Relaxed crystal structures

EuRh2B2N (I4/mmm), relaxed in r2SCAN:
{"group": "I4/mmm", "cell": {"a": 3.838, "c": 10.026}, "sites": [["Eu", "2a", 0, 0, 0], ["Rh", "4d", 0, 0.5, 0.25], ["B", "4e", 0, 0, 0.3563], ["N", "2b", 0, 0, 0.5]]}

LiEu4B3N6 (Im-3m), relaxed in r2SCAN:
{"group": "Im-3m", "cell": {"a": 7.323}, "sites": [["Li", "2a", 0, 0, 0], ["Eu", "8c", 0.25, 0.25, 0.25], ["B", "6b", 0, 0.5, 0.5], ["N", "12e", 0.3163, 0, 0]]}

Y3Co4B4N3 (I4/mmm), relaxed in r2SCAN:
{"group": "I4/mmm", "cell": {"a": 3.466, "c": 25.137}, "sites": [["Y", "2a", 0, 0, 0], ["Y", "4e", 0, 0, 0.3001], ["Co", "8g", 0, 0.5, 0.1017], ["B", "4e", 0, 0, 0.1457], ["B", "4e", 0, 0, 0.4405], ["N", "2b", 0, 0, 0.5], ["N", "4e", 0, 0, 0.2061]]}

La3Co4B4N3 (I4/mmm), relaxed in r2SCAN:
{"group": "I4/mmm", "cell": {"a": 3.699, "c": 24.564}, "sites": [["La", "2a", 0, 0, 0], ["La", "4e", 0, 0, 0.305], ["Co", "8g", 0, 0.5, 0.0989], ["B", "4e", 0, 0, 0.1394], ["B", "4e", 0, 0, 0.4399], ["N", "2b", 0, 0, 0.5], ["N", "4e", 0, 0, 0.2]]}
